Relaxed structures: I4/mmm In(101) on Fm-3m VH2(110)

5 cells of In(101) on 4 of VH2(110), with [10-1] along [1-10]; the film is strained by +2.6% and +1.2% in the plane and −3.1% along its normal. The learned potential PET-MAD placed the film on the substrate, for up to three pairs of terminations. DFT then relaxed up to 6 Å on each side of the interface, with the rest of the substrate held and the rest of the film rigid, and the same atoms of each slab alone.

The interface (H56In25V28), relaxed in r2SCAN+rVV10:
109
Lattice="-5.9139 0 0 -2.9569 -8.3635 0 0 0 34.56" pbc="T T F"
H -7.384 -7.362 6.517
H -4.427 -7.362 6.517
H -7.381 -5.2 6.513
H -4.424 -5.2 6.513
H -4.427 -3.18 6.517
H -1.47 -3.18 6.517
H -4.424 -1.019 6.513
H -1.467 -1.019 6.513
V -5.903 -4.191 6.939
V -2.946 -4.191 6.939
V -5.903 -0.009 6.939
V -2.946 -0.009 6.939
V -7.394 -6.274 8.006
V -4.437 -6.274 8.006
V -4.437 -2.093 8.006
V -1.48 -2.093 8.006
H -5.915 -7.22 8.153
H -2.958 -7.22 8.153
H -5.915 -5.332 8.159
H -2.958 -5.332 8.159
H -5.915 -3.038 8.153
H -2.958 -3.038 8.153
H -5.915 -1.151 8.159
H -2.958 -1.151 8.159
H -7.393 -7.302 9.536
H -4.436 -7.302 9.536
H -7.393 -5.247 9.536
H -4.436 -5.247 9.536
V -5.915 -4.182 9.547
V -2.958 -4.182 9.547
H -4.436 -3.12 9.536
H -1.479 -3.12 9.536
H -4.436 -1.065 9.536
H -1.479 -1.065 9.536
V -2.958 0 9.547
V -0.001 0 9.547
H -5.914 -7.318 11
H -2.957 -7.318 11
V -7.392 -6.273 11
V -4.435 -6.273 11
H -5.914 -5.227 11
H -2.957 -5.227 11
H -5.914 -3.136 11
H -2.957 -3.136 11
V -4.435 -2.091 11
V -1.478 -2.091 11
H -5.914 -1.045 11
H -2.957 -1.045 11
H -7.391 -7.324 12.473
H -4.434 -7.326 12.471
H -7.392 -5.222 12.473
H -4.435 -5.22 12.473
V -5.913 -4.182 12.476
V -2.956 -4.182 12.478
H -4.434 -3.139 12.477
H -1.477 -3.143 12.472
H -4.436 -1.039 12.472
H -1.478 -1.043 12.478
V -2.955 -0.001 12.479
V 0 0 12.478
V -7.391 -6.273 13.945
V -4.434 -6.275 13.932
H -5.91 -5.244 13.947
H -5.911 -3.119 13.95
V -4.434 -2.08 13.945
V -1.477 -2.1 13.947
H -5.912 -7.304 13.954
H -2.957 -7.306 13.956
H -2.955 -5.243 13.951
H -2.957 -3.122 13.954
H -5.914 -1.057 13.959
H -2.953 -1.062 13.955
V -8.861 -8.36 15.406
H -4.437 -7.328 15.418
H -4.43 -5.216 15.404
V -5.909 -4.184 15.386
V -2.95 -4.185 15.396
H -4.431 -3.129 15.409
H -1.474 -1.06 15.419
V -2.962 0 15.394
H -7.389 -7.275 15.454
H -7.383 -5.268 15.454
H -1.473 -3.103 15.474
H -4.433 -1.078 15.476
In -4.396 -6.225 17.41
In -4.377 -2.896 17.67
In -1.429 -1.132 17.719
In -7.351 -7.947 17.831
In -7.34 -4.478 17.825
In -4.486 -7.833 20.336
In -7.475 -6.248 20.343
In -4.495 -4.647 20.313
In -1.552 -2.823 20.376
In -4.515 -1.329 20.381
In -8.621 -8.151 22.967
In -5.664 -6.479 22.967
In -2.707 -4.806 22.967
In -5.664 -3.133 22.967
In -2.707 -1.46 22.967
In -6.673 -8.159 25.516
In -3.716 -6.486 25.516
In -6.673 -4.814 25.516
In -3.716 -3.141 25.516
In -0.759 -1.468 25.516
In -4.724 -8.148 28.164
In -7.681 -6.476 28.164
In -4.724 -4.803 28.164
In -1.767 -3.13 28.164
In -4.724 -1.458 28.164

The strained slab of I4/mmm In(101) alone (In25), relaxed in r2SCAN+rVV10:
25
Lattice="-5.9139 0 0 -2.9569 -8.3635 0 0 0 24" pbc="T T F"
In -6.608 -7.882 6.808
In -3.651 -6.209 6.808
In -6.608 -4.536 6.808
In -3.651 -2.864 6.808
In -0.694 -1.191 6.808
In -4.665 -7.882 9.454
In -7.622 -6.209 9.454
In -4.665 -4.537 9.454
In -1.708 -2.864 9.454
In -4.665 -1.191 9.454
In -8.632 -7.875 11.994
In -5.676 -6.203 11.994
In -2.719 -4.53 11.994
In -5.676 -2.857 11.994
In -2.719 -1.185 11.994
In -6.684 -7.883 14.543
In -3.727 -6.21 14.543
In -6.684 -4.538 14.543
In -3.728 -2.865 14.543
In -0.77 -1.192 14.543
In -4.736 -7.873 17.192
In -7.692 -6.2 17.192
In -4.736 -4.527 17.192
In -1.778 -2.854 17.192
In -4.736 -1.182 17.192
